Relaxed point defects in BaBi2O6 (P-31m)

Each is one defect in a periodic cell, named by the atoms that it adds and removes. Nearby atoms may have rearranged, and its site needn't be the most stable one. Unless it was free, the lattice is the bulk crystal's, which may come from another functional.

O in place of one Ba atom (Ba5Bi12O37, charge -1, atomic moments summing to 0.8 μB), loosely relaxed in r2SCAN:
54
Lattice="8.4093 4.8551 0 0 9.7103 0 0 0 11.5586" pbc="T T T"
O 7.851 13.622 0.798
O 7.334 12.707 1.6
O 7.305 6.765 1.661
O 4.547 7.879 1.677
O 2.2 9.708 1.664
O 7.748 9.732 1.723
O 4.552 11.574 1.724
O 1.799 3.119 1.804
O 4.813 4.874 1.767
O 1.814 6.606 1.768
Bi 5.489 3.285 2.947
Bi 0.099 6.398 2.949
Bi 5.614 6.502 2.871
Bi 2.824 8.113 2.872
Bi 8.399 8.055 2.894
Bi 2.773 11.301 2.895
O 6.694 11.595 3.973
O 1.021 1.771 4.069
O 6.296 4.86 4.075
O 3.887 6.731 4.088
O 1.061 7.882 4.078
O 6.668 7.867 4.116
O 3.477 9.708 4.117
O 3.833 2.952 4.168
O 0.639 4.797 4.168
Ba 2.817 4.882 5.839
Ba 5.607 9.712 5.847
Ba 8.406 14.557 5.847
O 1.736 3.005 7.434
O 4.972 4.846 7.424
O 1.711 6.731 7.423
O 7.338 6.714 7.448
O 4.508 7.81 7.43
O 2.146 9.713 7.45
O 7.787 9.715 7.453
O 4.521 11.6 7.457
O 7.329 12.695 7.467
Bi 2.792 1.621 8.672
Bi 0.009 3.227 8.669
Bi 5.608 3.246 8.689
Bi 0.007 6.479 8.687
Bi 5.609 6.461 8.664
Bi 2.79 8.089 8.666
O 6.616 7.956 9.773
O 3.581 9.707 9.776
O 6.635 11.491 9.827
O 1.091 1.891 9.87
O 3.87 2.996 9.878
O 0.661 4.849 9.874
O 6.21 4.861 9.883
O 3.867 6.697 9.852
O 1.106 7.803 9.886
Ba 2.797 4.849 11.494
Ba 5.594 9.685 11.526

O in place of one Ba atom (Ba5Bi12O37, charge -3, atomic moments summing to 0.8 μB), loosely relaxed in r2SCAN:
54
Lattice="8.4093 4.8551 0 0 9.7103 0 0 0 11.5586" pbc="T T T"
Ba 2.798 4.868 0.067
Ba 5.574 9.675 0.05
O 8.128 13.42 0.294
O 7.542 12.5 0.912
O 4.407 11.531 1.568
O 1.693 3.053 1.677
O 7.693 9.688 1.716
O 4.696 5.054 1.838
O 7.251 6.691 1.757
O 4.563 8.024 1.841
O 2.029 9.675 1.755
O 1.871 6.612 1.877
Bi 2.768 1.618 2.813
Bi 5.608 3.277 2.855
Bi 8.371 8.055 2.87
Bi 0.034 6.412 3.037
Bi 5.558 6.538 3.007
Bi 2.783 8.159 2.979
O 3.853 2.98 4.025
O 1.049 1.834 4.066
O 0.788 4.757 4.076
O 3.428 9.803 4.15
O 1.086 7.911 4.209
O 6.701 7.925 4.176
O 6.113 4.99 4.285
O 3.877 6.896 4.273
O 6.75 11.471 4.275
Ba 2.93 4.818 5.699
Ba 8.351 4.902 5.742
Ba 5.524 9.706 5.771
O 1.74 3.008 7.433
O 1.763 6.66 7.426
O 2.145 9.703 7.44
O 4.945 4.852 7.496
O 7.344 6.681 7.502
O 4.549 7.812 7.481
O 7.746 9.695 7.453
O 4.522 11.607 7.464
O 7.355 12.755 7.497
Bi 0.016 6.465 8.637
Bi 2.801 8.074 8.647
Bi 2.79 1.616 8.669
Bi 0.014 3.228 8.671
Bi 5.619 6.454 8.725
Bi 5.612 12.949 8.71
O 0.689 4.856 9.849
O 1.108 7.797 9.839
O 6.647 7.942 9.821
O 3.571 9.7 9.772
O 6.639 11.45 9.793
O 1.084 1.868 9.857
O 3.859 3.002 9.88
O 6.215 4.842 9.928
O 3.874 6.724 9.9

O in place of one Bi atom (Ba6Bi11O37, charge +1, atomic moments summing to 1.7 μB), loosely relaxed in r2SCAN:
54
Lattice="8.4093 4.8551 0 0 9.7103 0 0 0 11.5586" pbc="T T T"
Ba 5.582 9.814 0.01
O 7.94 9.781 1.233
O 1.757 7.026 1.386
O 7.23 12.762 1.562
O 4.842 4.772 1.685
O 4.561 7.908 1.778
O 4.247 11.626 1.81
O 7.386 6.847 1.931
O 1.948 9.901 1.945
O 1.968 3.849 2.4
Bi 0.006 6.392 2.478
Bi 5.378 6.342 2.895
O 7.773 7.734 2.895
Bi 2.717 8.153 2.883
Bi 5.614 12.838 2.892
Bi 2.734 1.666 3.291
O 1.536 4.631 3.352
O 6.741 11.29 3.82
O 6.816 7.829 3.865
O 6.321 4.844 4.008
O 0.976 7.578 3.96
O 3.743 6.659 4.098
O 3.441 9.592 4.22
O 4.159 2.862 4.389
O 1.226 1.987 4.538
Ba 0.083 9.639 5.768
Ba 5.57 9.891 5.838
Ba 2.758 4.732 5.883
O 1.716 6.759 7.355
O 4.571 7.879 7.447
O 7.795 9.669 7.367
O 7.268 12.68 7.398
O 4.902 4.842 7.513
O 7.372 6.639 7.491
O 2.145 9.748 7.498
O 1.759 2.999 7.571
O 4.505 11.569 7.555
Bi 2.808 8.087 8.613
Bi 8.397 11.323 8.563
Bi 5.609 3.242 8.716
Bi 5.61 6.473 8.665
Bi 8.39 8.077 8.669
Bi 2.793 11.321 8.773
O 0.671 4.878 9.768
O 3.845 6.682 9.818
O 1.057 7.832 9.774
O 6.632 7.915 9.843
O 6.706 11.54 9.832
O 6.305 4.871 9.885
O 3.403 9.661 9.933
O 1.058 1.909 9.97
O 3.915 2.956 9.979
Ba 2.69 4.882 11.449
Ba 0.144 9.594 11.492

O in place of one Bi atom (Ba6Bi11O37, charge +3, atomic moments summing to 1.7 μB), loosely relaxed in r2SCAN:
54
Lattice="8.4093 4.8551 0 0 9.7103 0 0 0 11.5586" pbc="T T T"
O 1.681 6.892 1.452
O 7.128 12.78 1.501
O 7.855 9.634 1.567
O 4.762 4.822 1.704
O 4.216 11.622 1.748
O 4.528 7.907 1.81
O 7.45 6.873 1.97
O 1.948 9.774 1.955
O 1.906 3.86 2.322
Bi 8.262 11.351 2.498
Bi 5.512 3.193 2.858
Bi 5.4 6.371 2.905
O 7.832 7.74 2.93
Bi 2.672 8.016 2.924
Bi 2.82 11.178 3.246
O 1.735 4.614 3.275
O 6.611 11.402 3.845
O 6.88 7.844 3.878
O 6.292 4.85 4.006
O 0.92 7.519 4.009
O 3.741 6.6 4.107
O 1.103 2.017 4.27
O 3.983 2.869 4.308
O 3.376 9.492 4.297
Ba 0.014 9.585 5.872
Ba 5.615 9.875 5.929
Ba 2.871 4.821 6.003
O 1.723 6.784 7.376
O 4.583 7.865 7.414
O 7.828 9.7 7.393
O 7.291 12.666 7.436
O 1.763 2.995 7.5
O 4.987 4.853 7.498
O 7.389 6.678 7.465
O 2.169 9.763 7.46
O 4.533 11.619 7.523
Bi 0.02 6.476 8.616
Bi 2.839 8.112 8.597
Bi 2.818 1.634 8.726
Bi 0.014 3.24 8.657
Bi 5.633 3.254 8.738
Bi 5.643 6.495 8.653
O 0.675 4.872 9.819
O 3.9 6.744 9.82
O 1.119 7.828 9.813
O 6.678 7.909 9.841
O 1.09 1.915 9.926
O 6.296 4.896 9.903
O 3.425 9.692 9.895
O 6.74 11.574 9.882
O 3.919 2.976 9.953
Ba 2.804 4.969 11.324
Ba 0.135 9.632 11.405
Ba 5.584 9.763 11.48

O in place of one Bi atom (Ba6Bi11O37, charge -1), loosely relaxed in r2SCAN:
54
Lattice="8.4093 4.8551 0 0 9.7103 0 0 0 11.5586" pbc="T T T"
Ba 2.887 4.858 0.083
Ba 5.585 9.796 0.084
Ba 8.33 14.512 0.082
O 1.315 2.912 1.487
O 5.331 5.011 1.5
O 7.449 7.128 1.482
O 4.221 11.808 1.505
O 7.282 12.306 1.528
O 8.029 9.391 1.555
O 1.712 6.639 1.746
O 4.56 7.858 1.68
O 2.101 9.738 1.688
O 8.398 8.093 2.066
Bi 5.595 3.244 2.733
Bi 2.8 8.1 2.873
Bi 2.694 1.654 2.978
Bi 0.005 6.395 3.038
Bi 5.672 6.551 2.986
O 3.844 3.224 3.888
O 6.406 4.767 3.93
O 3.772 6.576 3.984
O 0.981 8.057 3.974
O 3.658 9.709 3.955
O 6.486 11.506 3.952
O 1.296 1.922 4.345
O 6.637 7.633 4.326
O 0.425 5.075 4.448
Ba 2.63 4.719 5.725
Ba 8.353 5.098 5.714
Ba 5.843 9.631 5.713
O 4.927 4.891 7.463
O 1.754 6.675 7.54
O 4.55 7.915 7.525
O 2.074 9.719 7.536
O 4.513 11.555 7.466
O 7.367 12.726 7.473
O 1.695 3.018 7.586
O 7.341 6.76 7.579
O 7.754 9.696 7.599
Bi 5.604 3.248 8.623
Bi 2.796 1.617 8.71
Bi 0.003 6.496 8.72
Bi 5.582 6.494 8.707
Bi 2.799 8.106 8.694
Bi 8.405 8.101 8.836
O 3.881 3.027 9.864
O 6.258 4.853 9.866
O 3.838 6.694 9.901
O 1.061 7.903 9.91
O 3.506 9.713 9.897
O 6.655 11.592 9.882
O 1.075 1.816 9.968
O 0.679 4.899 9.98
O 6.627 7.872 9.97

O in place of one Bi atom (Ba6Bi11O37, charge -3), loosely relaxed in r2SCAN:
54
Lattice="8.4093 4.8551 0 0 9.7103 0 0 0 11.5586" pbc="T T T"
Ba 2.744 5.187 0.114
Ba 8.279 14.451 0.217
Ba 5.886 9.483 0.333
O 6.82 6.748 0.929
O 4.162 7.766 1.385
O 0.029 4.658 1.496
O 4.856 4.716 1.577
O 7.163 12.256 1.611
O 1.53 6.916 1.703
O 1.852 3.258 1.828
O 4.367 11.438 1.899
O 0.401 3.38 1.995
O 1.856 9.851 1.988
Bi 5.623 6.558 2.552
Bi 5.56 3.226 2.86
Bi 2.771 8.13 2.92
Bi 8.399 11.199 3.08
Bi 2.677 1.685 3.218
O 6.223 8.222 3.504
O 6.521 4.952 3.702
O 3.801 6.511 3.824
O 3.946 3.131 4.199
O 1.087 7.834 4.181
O 3.53 9.655 4.177
O 6.653 11.775 4.224
O 0.277 5.004 4.547
O 1.294 1.958 4.627
Ba 5.934 9.579 5.568
Ba 2.56 4.803 5.662
Ba 8.368 4.864 5.658
O 4.964 4.834 7.416
O 7.376 6.76 7.419
O 4.547 7.891 7.42
O 1.753 6.712 7.528
O 7.833 9.713 7.529
O 7.385 12.728 7.527
O 1.806 3.059 7.619
O 2.063 9.743 7.585
O 4.564 11.491 7.558
Bi 5.624 6.479 8.586
Bi 0.031 3.228 8.735
Bi 0.019 6.484 8.738
Bi 2.842 8.118 8.677
Bi 5.614 12.939 8.682
Bi 2.83 11.328 8.786
O 6.338 4.882 9.792
O 3.904 6.673 9.794
O 6.622 7.931 9.771
O 1.036 1.785 9.936
O 3.87 3.091 9.905
O 3.559 9.691 9.925
O 6.688 11.575 9.928
O 0.643 4.853 9.96
O 1.143 7.823 9.951

O in place of one Bi atom (Ba6Bi11O37, charge +2, atomic moments summing to 2.6 μB), loosely relaxed in r2SCAN:
54
Lattice="8.4093 4.8551 0 0 9.7103 0 0 0 11.5586" pbc="T T T"
O 7.964 9.752 1.323
O 1.72 6.959 1.401
O 7.13 12.817 1.492
O 4.745 4.785 1.707
O 4.536 7.894 1.79
O 4.183 11.608 1.812
O 7.369 6.857 1.919
O 1.941 9.811 1.99
O 1.901 3.881 2.396
Bi 8.3 11.365 2.423
Bi 5.381 6.344 2.894
O 7.768 7.729 2.89
Bi 2.696 8.059 2.902
Bi 5.529 12.868 2.872
O 1.539 4.565 3.356
Bi 2.779 11.218 3.35
O 6.66 11.327 3.777
O 6.823 7.808 3.869
O 6.297 4.832 3.995
O 0.925 7.537 3.961
O 3.708 6.572 4.075
O 3.443 9.477 4.283
O 1.212 2.022 4.445
O 4.089 2.86 4.375
Ba 0.047 9.663 5.81
Ba 5.622 9.89 5.886
Ba 2.847 4.758 5.97
O 1.742 6.768 7.372
O 4.596 7.889 7.443
O 7.834 9.688 7.37
O 7.293 12.681 7.409
O 1.768 2.998 7.539
O 4.959 4.856 7.511
O 7.387 6.674 7.486
O 2.159 9.762 7.489
O 4.528 11.6 7.535
Bi 0.016 6.477 8.581
Bi 2.836 8.106 8.606
Bi 0.011 3.243 8.668
Bi 5.634 6.492 8.667
Bi 5.636 12.96 8.725
Bi 2.819 1.631 8.753
O 0.68 4.887 9.796
O 3.88 6.718 9.825
O 1.098 7.832 9.795
O 6.731 11.55 9.846
O 6.324 4.888 9.889
O 6.671 7.914 9.851
O 3.416 9.683 9.924
O 1.095 1.937 9.963
O 3.93 2.979 9.963
Ba 2.75 4.943 11.365
Ba 0.172 9.637 11.446
Ba 5.591 9.777 11.526

O in place of one Bi atom (Ba6Bi11O37, charge -2, atomic moments summing to 0.9 μB), loosely relaxed in r2SCAN:
54
Lattice="8.4093 4.8551 0 0 9.7103 0 0 0 11.5586" pbc="T T T"
Ba 2.818 4.966 0.057
Ba 5.714 9.729 0.141
Ba 8.32 14.499 0.132
O 7.118 6.77 1.355
O 5.01 4.862 1.541
O 8.209 9.488 1.53
O 7.25 12.292 1.495
O 1.513 3.102 1.631
O 4.24 11.622 1.597
O 1.681 6.761 1.699
O 4.505 7.932 1.681
O 1.994 9.775 1.825
O 0.233 3.432 2.145
Bi 5.558 12.899 2.708
Bi 5.703 6.507 2.849
Bi 2.807 8.099 2.914
Bi 0.012 6.418 3.016
Bi 2.696 1.64 3.077
O 6.468 4.709 3.795
O 3.765 6.509 3.911
O 6.495 11.454 3.918
O 3.905 3.136 3.99
O 0.987 8.028 4.032
O 3.62 9.679 4.063
O 0.432 5.087 4.427
O 6.557 7.475 4.379
O 1.334 1.996 4.466
Ba 8.268 5.15 5.64
Ba 5.906 9.555 5.643
Ba 2.62 4.713 5.675
O 4.938 4.901 7.436
O 1.77 6.684 7.528
O 4.548 7.93 7.491
O 4.52 11.553 7.485
O 7.369 12.756 7.462
O 1.727 3.053 7.608
O 7.352 6.786 7.551
O 7.782 9.713 7.563
O 2.049 9.752 7.558
Bi 5.603 3.263 8.62
Bi 2.806 1.634 8.738
Bi 0.005 6.518 8.692
Bi 5.588 6.51 8.671
Bi 2.806 8.132 8.677
Bi 0.006 3.263 8.816
O 6.278 4.879 9.834
O 3.88 3.073 9.868
O 3.856 6.721 9.87
O 1.083 7.89 9.905
O 6.621 7.909 9.912
O 3.531 9.723 9.907
O 6.659 11.603 9.863
O 1.073 1.846 9.981
O 0.63 4.92 9.974

Ba in place of one Bi atom (Ba7Bi11O36, charge -3), loosely relaxed in r2SCAN:
54
Lattice="8.4093 4.8551 0 0 9.7103 0 0 0 11.5586" pbc="T T T"
Ba 0.049 0.048 0.111
Ba 2.745 4.857 0.106
Ba 5.62 9.658 0.11
O 2.091 2.823 1.467
O 7.018 6.438 1.517
O 7.708 10.139 1.464
O 1.706 6.799 1.589
O 4.505 7.774 1.604
O 2.265 9.692 1.572
O 4.694 4.749 1.839
O 4.741 11.42 1.806
O 7.355 12.979 1.812
Bi 2.817 8.092 2.809
Bi 5.519 6.414 2.911
Bi 0.004 6.592 2.877
Ba 8.404 8.111 2.896
Bi 2.883 11.273 2.874
Bi 5.603 12.938 2.964
O 1.044 8.138 3.934
O 3.711 9.607 3.948
O 3.665 6.575 3.978
O 3.919 2.911 4.175
O 6.149 4.826 4.203
O 6.717 11.638 4.176
O 1.393 1.596 4.277
O 0.73 5.292 4.285
O 6.315 7.661 4.331
Ba 2.797 4.802 5.669
Ba 8.363 4.909 5.662
Ba 5.657 9.718 5.668
O 1.737 3.014 7.474
O 4.926 4.859 7.484
O 1.751 6.685 7.482
O 7.345 6.698 7.487
O 4.551 7.883 7.486
O 2.113 9.706 7.478
O 7.735 9.707 7.479
O 4.543 11.55 7.475
O 7.352 12.731 7.475
Bi 2.802 1.618 8.662
Bi 0.003 3.235 8.666
Bi 5.604 6.474 8.675
Bi 2.805 8.092 8.667
Bi 8.407 11.333 8.663
Bi 5.611 12.947 8.667
O 3.863 3.025 9.848
O 0.678 4.855 9.846
O 6.658 11.534 9.849
O 1.064 1.844 9.852
O 6.297 4.852 9.858
O 3.863 6.691 9.861
O 1.059 7.874 9.852
O 6.677 7.868 9.859
O 3.485 9.715 9.852

Ba in place of one Bi atom (Ba7Bi11O36, charge -2, atomic moments summing to 0.9 μB), loosely relaxed in r2SCAN:
54
Lattice="8.4093 4.8551 0 0 9.7103 0 0 0 11.5586" pbc="T T T"
Ba 5.554 9.741 0.039
Ba 2.703 4.825 0.09
Ba 0.123 9.739 0.081
O 7.887 10.147 1.286
O 1.899 2.882 1.545
O 1.817 6.915 1.507
O 2.337 9.73 1.571
O 7.118 6.245 1.737
O 4.623 11.468 1.747
O 7.317 12.917 1.712
O 4.706 7.861 1.784
O 4.655 4.723 1.908
Bi 0.098 6.632 2.749
Bi 2.891 8.14 2.83
Bi 2.796 1.624 2.89
Ba 8.174 8.23 2.881
Bi 5.612 12.851 2.947
Bi 5.514 6.307 3.026
O 1.038 8.171 3.864
O 0.957 5.273 4.033
O 3.585 9.683 4.038
O 6.76 11.417 3.993
O 3.681 6.623 4.061
O 1.258 1.781 4.233
O 3.961 2.822 4.208
O 6.141 4.683 4.267
O 6.37 7.52 4.482
Ba 2.835 4.732 5.696
Ba 8.393 4.961 5.684
Ba 5.555 9.743 5.732
O 1.753 6.689 7.442
O 7.722 9.695 7.435
O 7.324 12.733 7.436
O 1.714 2.991 7.465
O 4.906 4.877 7.524
O 7.336 6.676 7.535
O 4.564 7.891 7.516
O 2.141 9.711 7.464
O 4.525 11.579 7.472
Bi 8.399 11.333 8.606
Bi 2.795 1.625 8.67
Bi 5.607 3.246 8.676
Bi 5.594 6.482 8.726
Bi 2.798 8.084 8.658
Bi 8.4 8.1 8.667
O 0.694 4.875 9.798
O 1.034 7.876 9.81
O 6.663 11.524 9.815
O 1.067 1.874 9.87
O 3.872 3.003 9.875
O 6.298 4.849 9.889
O 3.848 6.712 9.9
O 6.677 7.887 9.895
O 3.441 9.711 9.865

Bi in place of one O atom (Ba6Bi13O35, charge +5), loosely relaxed in r2SCAN:
54
Lattice="8.4093 4.8551 0 0 9.7103 0 0 0 11.5586" pbc="T T T"
Bi 2.914 9.597 0.516
O 7.215 7.004 1.464
O 8.354 9.688 1.505
O 7.271 12.504 1.463
O 4.947 4.877 1.573
O 4.168 11.046 1.63
O 1.636 2.382 1.681
O 1.735 7.119 1.754
O 4.263 8.154 1.797
Bi 5.751 3.328 2.783
Bi 0.006 6.458 2.841
Bi 5.66 6.53 2.753
Bi 0.043 3.225 2.87
Bi 2.843 1.747 3.256
Bi 2.806 7.88 3.373
O 6.621 4.931 3.75
O 6.583 11.481 3.895
O 4.029 3.216 3.991
O 6.653 7.934 3.953
O 0.643 4.872 4.06
O 4.054 6.497 4.16
O 0.973 7.737 4.299
O 3.24 9.695 4.292
O 1.126 2.091 4.357
Ba 2.602 4.787 5.95
Ba 8.343 4.911 5.939
Ba 5.794 9.702 5.899
O 4.921 4.868 7.332
O 7.263 6.799 7.439
O 7.294 12.67 7.421
O 4.473 7.967 7.518
O 4.452 11.491 7.483
O 1.661 2.964 7.557
O 1.685 6.711 7.555
O 7.791 9.712 7.556
O 2.09 9.71 7.71
Bi 5.538 3.239 8.557
Bi 5.522 6.48 8.583
Bi 2.768 8.039 8.742
Bi 8.362 8.058 8.745
Bi 8.359 11.376 8.725
Bi 2.769 1.663 8.751
O 6.023 4.851 9.788
O 3.848 3.034 9.865
O 3.835 6.684 9.898
O 6.681 7.646 9.946
O 6.66 11.742 9.901
O 1.094 1.825 10.013
O 0.425 4.867 10.019
O 1.09 7.898 10.005
O 3.649 9.703 10.145
Ba 7.869 4.934 11.36
Ba 2.653 4.839 11.504
Ba 6.341 9.726 11.468

Bi in place of one O atom (Ba6Bi13O35, charge -1), loosely relaxed in r2SCAN:
54
Lattice="8.4093 4.8551 0 0 9.7103 0 0 0 11.5586" pbc="T T T"
Ba 7.689 5.298 0.046
Ba 5.97 9.652 0.018
Ba 2.908 4.7 0.072
Bi 2.296 8.445 0.491
O 4.189 7.833 0.664
O 5.226 4.819 1.321
O 1.822 6.692 1.637
O 7.189 7.156 1.607
O 4.761 11.504 1.55
O 1.654 3.076 1.684
O 7.648 12.901 1.651
O 7.817 9.881 1.765
Bi 5.701 12.995 2.642
Bi 0.114 6.609 2.913
Bi 5.476 6.575 2.865
Bi 2.838 11.317 2.899
Bi 0.01 3.357 2.954
O 3.904 3.189 3.79
O 6.368 4.894 3.844
Bi 3.007 8.219 3.802
O 6.701 11.674 3.969
O 0.721 5.01 4.132
O 6.725 7.955 4.147
O 1.082 2.056 4.195
O 0.973 7.921 4.317
O 3.383 10.012 4.81
O 3.909 6.769 4.911
Ba 2.772 4.574 5.73
Ba 8.281 5.03 5.671
Ba 5.861 9.864 5.734
O 5.034 4.781 7.268
O 1.688 6.636 7.496
O 7.368 6.734 7.458
O 4.655 8.06 7.528
O 4.47 11.464 7.467
O 7.377 12.627 7.463
O 1.723 2.953 7.608
O 1.947 9.667 7.608
O 7.746 9.656 7.615
Bi 5.577 6.427 8.497
Bi 2.832 8.034 8.559
Bi 5.58 12.877 8.558
Bi 0.016 6.435 8.762
Bi 8.403 8.034 8.782
Bi 2.779 11.24 8.758
O 3.778 6.464 9.59
O 6.16 4.801 9.707
O 3.884 2.95 9.833
O 6.676 7.607 9.921
O 3.444 9.578 9.947
O 6.67 11.599 9.872
O 1.067 1.782 9.986
O 0.568 4.81 10.028
O 1.241 7.753 10.03

Bi in place of one O atom (Ba6Bi13O35, charge +4, atomic moments summing to 0.8 μB), loosely relaxed in r2SCAN:
54
Lattice="8.4093 4.8551 0 0 9.7103 0 0 0 11.5586" pbc="T T T"
Ba 2.623 4.537 0.048
O 5.033 5.02 1.481
O 7.445 12.633 1.501
O 8.178 9.749 1.599
O 1.941 6.865 1.685
O 7.396 6.94 1.66
O 4.525 8.052 1.695
O 2.312 9.726 1.843
O 1.814 2.91 1.902
Bi 5.673 3.306 2.73
Bi 5.672 6.545 2.8
Bi 0.097 6.557 2.85
Bi 0.018 3.347 3.01
Bi 2.904 8.104 3.186
Bi 2.626 1.583 3.262
O 6.367 4.886 3.892
O 6.735 11.592 3.944
O 6.6 8.001 4.027
O 3.962 2.916 4.063
O 0.684 4.976 4.149
O 3.984 6.62 4.092
O 1.077 7.931 4.128
O 0.938 1.949 4.35
O 3.483 9.726 4.361
Ba 2.825 4.8 5.824
Ba 5.823 9.927 5.828
Ba 8.19 4.856 5.856
O 1.67 6.737 7.424
O 4.593 7.901 7.383
O 4.953 4.919 7.478
O 7.365 6.768 7.546
O 2.062 9.882 7.47
O 4.517 11.613 7.545
O 7.306 12.701 7.499
O 1.787 3.156 7.635
O 7.764 9.771 7.591
Bi 2.801 8.181 8.369
Bi 0.009 3.288 8.742
Bi 5.593 3.302 8.706
Bi 5.598 6.539 8.669
Bi 0.004 6.554 8.741
Bi 2.807 1.7 8.759
O 3.537 9.655 9.843
O 6.114 4.948 9.91
O 3.755 6.86 9.867
O 1.22 7.994 9.876
O 1.124 1.968 10.013
O 3.954 2.941 10.007
O 0.477 4.948 10.044
O 6.673 7.833 9.951
O 6.785 11.835 9.997
Ba 8.07 5.073 11.526
Bi 2.896 8.198 11.51
Ba 6.213 9.863 11.519

Bi in place of one Ba atom (Ba5Bi13O36, charge +3), relaxed in r2SCAN:
54
Lattice="8.4093 4.8551 0 0 9.7103 0 0 0 11.5586" pbc="T T T"
Bi 0.006 0.008 0.007
Ba 5.608 9.707 0.019
O 1.728 2.976 1.529
O 4.959 4.849 1.538
O 7.47 6.484 1.524
O 1.731 6.721 1.536
O 1.901 9.7 1.53
O 7.467 12.912 1.527
O 4.526 7.816 1.562
O 7.797 9.701 1.561
O 4.516 11.601 1.555
Bi 2.789 1.642 2.747
Bi 0.044 3.221 2.747
Bi 5.6 3.263 2.745
Bi 0.045 6.474 2.747
Bi 5.596 6.431 2.754
Bi 2.791 8.055 2.753
O 6.678 7.864 3.839
O 3.492 9.707 3.84
O 6.675 11.539 3.838
O 0.707 4.847 3.948
O 1.084 1.856 3.981
O 3.881 2.999 3.973
O 6.265 4.846 3.981
O 3.866 6.68 3.962
O 1.084 7.838 3.985
Ba 2.813 4.853 5.779
Ba 0.001 9.707 5.78
Ba 5.602 9.704 5.772
O 7.331 6.722 7.567
O 4.548 7.878 7.583
O 2.149 9.714 7.571
O 7.708 9.708 7.603
O 4.533 11.557 7.579
O 7.328 12.701 7.571
O 1.738 3.018 7.714
O 4.924 4.852 7.701
O 1.734 6.694 7.699
Bi 5.62 6.503 8.794
Bi 2.817 8.124 8.792
Bi 8.372 8.083 8.808
Bi 2.813 11.295 8.806
Bi 8.373 11.336 8.801
Bi 5.623 12.92 8.802
O 0.947 1.644 10.034
O 3.896 2.957 9.997
O 0.616 4.856 9.99
O 6.503 4.861 10.015
O 3.887 6.741 9.984
O 6.682 7.837 10.014
O 0.952 8.064 10.017
O 3.455 9.707 10.008
O 6.685 11.582 10.015
Ba 2.805 4.853 11.527

Bi in place of one Ba atom (Ba5Bi13O36, charge +2, atomic moments summing to 0.9 μB), loosely relaxed in r2SCAN:
54
Lattice="8.4093 4.8551 0 0 9.7103 0 0 0 11.5586" pbc="T T T"
Bi 0.006 0.009 0.008
Ba 5.61 9.709 0.002
O 1.734 2.986 1.564
O 4.952 4.848 1.571
O 7.44 6.535 1.557
O 1.734 6.713 1.569
O 4.53 7.829 1.58
O 1.953 9.702 1.561
O 7.787 9.703 1.581
O 4.521 11.589 1.581
O 7.439 12.868 1.56
Bi 2.787 1.633 2.776
Bi 0.037 3.221 2.774
Bi 5.606 3.256 2.775
Bi 5.6 6.441 2.775
Bi 0.033 6.476 2.773
Bi 2.793 8.064 2.776
O 6.677 7.864 3.897
O 3.49 9.706 3.899
O 6.674 11.538 3.899
O 1.078 1.851 4.007
O 3.875 3.005 3.986
O 0.697 4.849 3.973
O 6.268 4.849 4.004
O 3.87 6.687 3.983
O 1.081 7.844 4.009
Ba 2.81 4.857 5.765
Ba 0.001 9.707 5.778
Ba 5.604 9.7 5.784
O 7.333 6.717 7.542
O 2.145 9.711 7.548
O 7.334 12.705 7.542
O 4.924 4.851 7.645
O 1.736 6.694 7.644
O 4.544 7.871 7.563
O 7.717 9.708 7.577
O 4.539 11.552 7.564
O 1.74 3.018 7.655
Bi 5.618 6.493 8.771
Bi 2.813 8.114 8.771
Bi 8.381 8.083 8.779
Bi 2.809 11.302 8.778
Bi 8.38 11.336 8.774
Bi 5.625 12.926 8.774
O 0.975 1.691 9.998
O 3.892 2.969 9.972
O 0.626 4.855 9.97
O 6.454 4.858 9.984
O 3.883 6.727 9.966
O 6.677 7.845 9.979
O 0.98 8.017 9.986
O 3.462 9.708 9.976
O 6.68 11.572 9.981
Ba 2.804 4.852 11.543
